Relaxed structures from a DFT study of W on Hf's site next to interstitial H in HfO2 (P21/c)

They can include metastable forms, forms that only their symmetry keeps from distorting, and reference structures, such as a clean host or a free molecule. Many lattices were held, and may come from another functional. Learned potentials proposed many of the starting structures, and made any amorphous part.

A supercell with the defect (1 H, 31 Hf, 64 O and 1 W atoms, charge -1, net moment 2 μB), relaxed in r2SCAN:
97
Lattice="1.7293 0 -10.4475 9.3624 0 5.2101 -5.1136 -10.3633 0.0068" pbc="T T T"
Hf 0.405 -2.362 -9.36
Hf -2.5 -10.113 -8.97
O 4.346 -0.869 -8.676
O -0.791 -6.071 -8.614
O 1.043 -9.029 -7.957
O 1.038 -3.84 -7.947
O 1.529 -6.515 -7.718
O 1.54 -1.325 -7.726
O -1.71 -9.443 -7.118
O 3.35 -4.305 -7.024
Hf 5.079 -0.211 -6.775
Hf -0.032 -5.396 -6.741
Hf 5.073 -5.411 -6.741
Hf 2.181 -7.995 -6.309
Hf 2.179 -2.797 -6.312
Hf 7.305 -2.808 -6.318
O -1.212 -6.892 -6.02
O 3.89 -6.905 -6.03
O 3.899 -1.702 -6.037
O 0.621 -9.111 -5.346
O 0.622 -3.918 -5.334
O 5.729 -3.921 -5.345
O 5.543 -9.208 -5.209
O 6.239 -6.44 -5.159
O 1.101 -6.435 -5.111
O 6.222 -1.253 -5.119
O 1.114 -1.234 -5.1
O -2.083 -8.759 -4.517
O 2.89 -8.601 -4.385
O 2.933 -3.451 -4.418
O 8.05 -3.468 -4.426
Hf 4.682 -7.583 -4.167
Hf -0.458 -7.556 -4.144
Hf -0.455 -2.355 -4.127
Hf 4.658 -2.368 -4.142
Hf -3.351 -10.118 -3.651
Hf 1.755 -10.139 -3.698
Hf 1.771 -4.969 -3.701
Hf 6.862 -4.981 -3.723
O -1.596 -6.009 -3.445
O 3.491 -6.04 -3.433
O 3.477 -0.883 -3.41
O 8.59 -0.858 -3.425
O 0.174 -9.033 -2.717
O 5.297 -9.019 -2.673
H -2.81 -7.775 -2.711
O 5.3 -3.85 -2.735
O 0.204 -3.838 -2.726
O 0.69 -6.522 -2.497
O 5.801 -6.52 -2.525
O 0.673 -1.344 -2.501
O 5.801 -1.344 -2.509
O 2.49 -9.507 -1.788
O 2.497 -4.342 -1.799
O 7.61 -4.314 -1.817
O -2.671 -9.657 -1.714
Hf -0.864 -5.371 -1.531
Hf 4.227 -5.415 -1.541
Hf 4.226 -0.239 -1.518
Hf 9.343 -0.206 -1.527
W -3.625 -7.913 -1.285
Hf 1.318 -7.99 -1.081
Hf 6.441 -8.003 -1.098
Hf 1.332 -2.807 -1.091
Hf 6.444 -2.813 -1.096
O 3.056 -6.917 -0.807
O 3.09 -1.797 -0.83
O 8.171 -1.727 -0.823
O -2.038 -6.802 -0.739
O -0.25 -9.109 -0.117
O 4.872 -9.094 -0.078
O -0.242 -3.925 -0.108
O 4.881 -3.945 -0.119
O 5.377 -6.455 0.107
O 0.262 -6.444 0.122
O 0.276 -1.289 0.105
O 5.364 -1.26 0.11
O -3.053 -8.653 0.675
O 2.057 -8.636 0.816
O 2.068 -3.468 0.811
O 7.184 -3.446 0.797
Hf -1.344 -7.556 1.083
Hf 3.784 -7.557 1.098
Hf 3.787 -2.383 1.084
Hf 0.892 -10.149 1.532
Hf 0.881 -4.965 1.529
Hf 6.008 -4.959 1.509
O 2.584 -6.054 1.804
O 7.718 -0.868 1.795
O 4.352 -9.049 2.532
O 4.436 -3.841 2.494
O 4.861 -6.461 2.687
O 4.92 -1.334 2.72
O 1.603 -9.516 3.436
O 6.756 -4.303 3.394
Hf 8.488 -0.191 3.718
O 7.295 -1.726 4.414

A supercell with the defect (1 H, 31 Hf, 64 O and 1 W atoms, charge -1, net moment 2 μB), relaxed in HSE06:
97
Lattice="1.7293 0 -10.4475 9.3624 0 5.2101 -5.1136 -10.3633 0.0068" pbc="T T T"
Hf 0.4 -2.363 -9.36
Hf -2.498 -10.111 -8.968
O 4.336 -0.882 -8.659
O -0.8 -6.085 -8.604
O 1.05 -9.032 -7.964
O 1.048 -3.844 -7.954
O 1.517 -6.515 -7.712
O 1.528 -1.325 -7.718
O -1.703 -9.43 -7.128
O 3.359 -4.293 -7.039
Hf 5.074 -0.211 -6.776
Hf -0.036 -5.398 -6.743
Hf 5.068 -5.413 -6.741
Hf 2.183 -7.994 -6.309
Hf 2.183 -2.799 -6.312
Hf 7.31 -2.808 -6.318
O -1.219 -6.88 -6.006
O 3.881 -6.893 -6.016
O 3.892 -1.691 -6.023
O 0.629 -9.109 -5.352
O 5.74 -3.92 -5.352
O 0.632 -3.918 -5.342
O 5.545 -9.215 -5.203
O 6.226 -6.442 -5.155
O 1.091 -6.436 -5.105
O 6.213 -1.255 -5.112
O 1.105 -1.236 -5.092
O -2.081 -8.761 -4.521
O 2.896 -8.614 -4.4
O 2.943 -3.466 -4.435
O 8.058 -3.482 -4.442
Hf 4.678 -7.587 -4.169
Hf -0.46 -7.554 -4.144
Hf -0.459 -2.353 -4.127
Hf 4.654 -2.368 -4.144
Hf 1.759 -10.139 -3.697
Hf 1.776 -4.969 -3.701
Hf 6.865 -4.982 -3.724
Hf -3.346 -10.118 -3.649
O 3.481 -6.055 -3.418
O -1.6 -6.015 -3.434
O 3.47 -0.896 -3.398
O 8.582 -0.873 -3.408
O 0.186 -9.035 -2.725
O 5.307 -9.021 -2.673
H -2.836 -7.769 -2.731
O 5.31 -3.853 -2.743
O 0.215 -3.838 -2.732
O 0.681 -6.52 -2.49
O 5.792 -6.52 -2.52
O 0.664 -1.339 -2.492
O 5.792 -1.343 -2.502
O 2.5 -9.493 -1.804
O 2.506 -4.328 -1.814
O 7.618 -4.302 -1.834
O -2.652 -9.636 -1.734
Hf -0.868 -5.371 -1.532
Hf 4.222 -5.416 -1.543
Hf 4.224 -0.24 -1.518
Hf 9.34 -0.207 -1.526
W -3.624 -7.907 -1.293
Hf 1.322 -7.99 -1.079
Hf 6.444 -8.002 -1.095
Hf 1.334 -2.807 -1.089
Hf 6.449 -2.815 -1.097
O 3.047 -6.903 -0.79
O 3.079 -1.78 -0.814
O 8.162 -1.714 -0.807
O -2.039 -6.798 -0.735
O -0.238 -9.109 -0.123
O 4.882 -9.093 -0.08
O -0.232 -3.925 -0.115
O 4.893 -3.944 -0.127
O 5.367 -6.455 0.112
O 0.253 -6.447 0.129
O 0.268 -1.294 0.114
O 5.355 -1.263 0.117
O -3.049 -8.666 0.658
O 2.068 -8.651 0.802
O 2.078 -3.485 0.795
O 7.194 -3.459 0.781
Hf -1.354 -7.559 1.078
Hf 3.781 -7.558 1.098
Hf 3.783 -2.382 1.084
Hf 0.897 -10.149 1.534
Hf 0.886 -4.967 1.528
Hf 6.013 -4.957 1.508
O 2.575 -6.07 1.821
O 7.71 -0.882 1.813
O 4.363 -9.05 2.533
O 4.448 -3.841 2.486
O 4.852 -6.458 2.693
O 4.911 -1.331 2.727
O 1.611 -9.501 3.421
O 6.765 -4.29 3.38
Hf 8.483 -0.189 3.721
O 7.286 -1.713 4.43

A supercell with the defect (1 H, 31 Hf, 64 O and 1 W atoms, charge -1, net moment 2 μB), relaxed in PBEsol:
97
Lattice="1.7293 0 -10.4475 9.3624 0 5.2101 -5.1136 -10.3633 0.0068" pbc="T T T"
Hf 0.404 -2.358 -9.358
Hf -2.507 -10.109 -8.968
O 4.343 -0.866 -8.676
O -0.788 -6.067 -8.627
O 1.039 -9.026 -7.961
O 1.04 -3.838 -7.945
O 1.529 -6.518 -7.724
O 1.539 -1.324 -7.724
O -1.705 -9.437 -7.124
O 3.351 -4.304 -7.024
Hf 5.082 -0.215 -6.776
Hf -0.026 -5.399 -6.746
Hf 5.072 -5.418 -6.739
Hf 2.18 -8 -6.312
Hf 2.178 -2.798 -6.31
Hf 7.302 -2.814 -6.317
O -1.21 -6.887 -6.022
O 3.887 -6.904 -6.026
O 3.898 -1.7 -6.034
O 0.626 -9.112 -5.347
O 0.624 -3.917 -5.333
O 5.728 -3.927 -5.341
O 5.52 -9.217 -5.192
O 6.25 -6.453 -5.169
O 1.103 -6.43 -5.116
O 6.222 -1.253 -5.119
O 1.116 -1.224 -5.096
O -2.064 -8.761 -4.525
O 2.888 -8.595 -4.382
O 8.049 -3.467 -4.426
O 2.935 -3.446 -4.418
Hf 4.684 -7.579 -4.164
Hf -0.446 -7.551 -4.146
Hf 4.659 -2.359 -4.139
Hf -0.448 -2.346 -4.125
Hf 1.756 -10.134 -3.698
Hf 1.77 -4.963 -3.702
Hf 6.859 -4.978 -3.726
Hf -3.349 -10.093 -3.639
O -1.608 -6.027 -3.437
O 3.491 -6.037 -3.431
O 3.474 -0.877 -3.404
O 8.59 -0.857 -3.419
H -2.867 -7.812 -2.771
O 0.18 -9.032 -2.715
O 5.297 -9.017 -2.662
O 0.203 -3.838 -2.724
O 5.301 -3.848 -2.733
O 0.695 -6.521 -2.502
O 5.803 -6.52 -2.528
O 0.677 -1.34 -2.498
O 5.803 -1.344 -2.509
O 2.495 -9.505 -1.787
O 2.5 -4.34 -1.8
O 7.614 -4.316 -1.823
O -2.662 -9.643 -1.705
Hf -0.864 -5.382 -1.532
Hf 4.23 -5.417 -1.54
Hf 4.233 -0.245 -1.516
Hf 9.348 -0.208 -1.52
W -3.645 -7.928 -1.294
Hf 1.318 -7.994 -1.082
Hf 6.444 -8.005 -1.096
Hf 1.328 -2.812 -1.09
Hf 6.445 -2.819 -1.097
O 3.053 -6.914 -0.802
O -2.045 -6.837 -0.776
O 3.085 -1.792 -0.826
O 8.171 -1.727 -0.819
O -0.247 -9.112 -0.114
O 4.877 -9.088 -0.066
O -0.241 -3.928 -0.105
O 4.884 -3.943 -0.117
O 5.379 -6.45 0.105
O 0.251 -6.446 0.118
O 0.275 -1.292 0.108
O 5.367 -1.261 0.109
O -3.071 -8.641 0.661
O 2.063 -8.635 0.817
O 2.072 -3.47 0.81
O 7.193 -3.45 0.795
Hf -1.347 -7.556 1.074
Hf 3.791 -7.551 1.101
Hf 3.789 -2.378 1.085
Hf 0.893 -10.143 1.533
Hf 0.878 -4.96 1.528
Hf 6.009 -4.952 1.509
O 2.585 -6.053 1.807
O 7.718 -0.87 1.8
O 4.437 -3.843 2.497
O 4.33 -9.045 2.556
O 4.869 -6.462 2.692
O 4.918 -1.336 2.718
O 1.598 -9.522 3.438
O 6.759 -4.306 3.396
Hf 8.491 -0.2 3.725
O 7.29 -1.73 4.417

A supercell with the defect (1 H, 31 Hf, 64 O and 1 W atoms, charge -1, net moment 2 μB), relaxed in RPBE:
97
Lattice="1.7293 0 -10.4475 9.3624 0 5.2101 -5.1136 -10.3633 0.0068" pbc="T T T"
O -1.364 -8.607 -9.751
Hf 0.406 -2.361 -9.359
Hf -2.505 -10.114 -8.971
O -0.764 -6.031 -8.656
O 4.369 -0.834 -8.716
O 1.026 -9.021 -7.953
O 1.023 -3.83 -7.936
O 1.545 -6.518 -7.731
O 1.557 -1.321 -7.732
O -1.719 -9.462 -7.109
O 3.326 -4.333 -6.988
Hf 5.086 -0.21 -6.779
Hf -0.023 -5.391 -6.746
Hf 5.073 -5.41 -6.74
Hf 2.181 -7.995 -6.312
Hf 2.175 -2.788 -6.307
Hf 7.299 -2.811 -6.315
O -1.188 -6.913 -6.055
O 3.912 -6.938 -6.063
O 3.918 -1.725 -6.064
O 0.619 -9.116 -5.341
O 0.61 -3.918 -5.324
O 5.71 -3.929 -5.331
O 5.508 -9.224 -5.19
O 6.267 -6.45 -5.177
O 1.119 -6.426 -5.124
O 6.237 -1.25 -5.126
O 1.132 -1.214 -5.101
O -2.058 -8.767 -4.529
O 2.91 -3.409 -4.381
O 8.025 -3.434 -4.392
O 2.867 -8.558 -4.344
Hf -0.442 -7.557 -4.152
Hf 4.687 -7.581 -4.165
Hf 4.659 -2.36 -4.136
Hf -0.444 -2.349 -4.127
Hf 1.757 -10.137 -3.696
Hf 1.771 -4.966 -3.702
Hf 6.857 -4.982 -3.725
Hf -3.35 -10.086 -3.628
O -1.594 -6.012 -3.466
O 3.52 -5.998 -3.47
O 8.612 -0.824 -3.452
O 3.489 -0.849 -3.425
H -2.892 -7.869 -2.79
O 0.161 -9.029 -2.707
O 5.28 -9.011 -2.657
O 0.189 -3.835 -2.718
O 5.286 -3.842 -2.722
O 0.71 -6.524 -2.513
O 5.819 -6.522 -2.536
O 0.689 -1.343 -2.507
O 5.819 -1.344 -2.516
O 2.474 -4.378 -1.763
O 7.59 -4.347 -1.789
O -2.696 -9.683 -1.653
O 2.47 -9.54 -1.75
Hf -0.858 -5.378 -1.534
Hf 4.233 -5.413 -1.541
Hf 4.234 -0.241 -1.514
Hf 9.35 -0.201 -1.518
W -3.643 -7.924 -1.294
Hf 1.315 -7.989 -1.082
Hf 6.444 -8.003 -1.098
Hf 1.329 -2.807 -1.091
Hf 6.444 -2.814 -1.094
O 3.115 -1.833 -0.864
O 8.197 -1.761 -0.855
O -2.016 -6.859 -0.794
O 3.078 -6.949 -0.84
O -0.264 -9.113 -0.106
O 4.863 -9.088 -0.056
O -0.257 -3.93 -0.097
O 4.869 -3.949 -0.107
O 5.396 -6.45 0.099
O 0.271 -6.438 0.109
O 0.289 -1.29 0.098
O 5.382 -1.257 0.101
O 2.047 -3.432 0.844
O 7.172 -3.42 0.829
O 2.034 -8.598 0.851
Hf -1.345 -7.557 1.076
Hf 3.787 -7.553 1.099
Hf 3.792 -2.384 1.083
Hf 0.89 -10.146 1.533
Hf 0.875 -4.961 1.53
Hf 6.009 -4.959 1.511
O 2.608 -6.012 1.77
O 7.737 -0.837 1.763
O 4.421 -3.84 2.507
O 4.304 -9.037 2.561
O 4.876 -6.462 2.686
O 4.933 -1.341 2.71
O 6.738 -4.339 3.428
O 1.571 -9.558 3.473
Hf 8.487 -0.199 3.723
O 7.311 -1.764 4.382
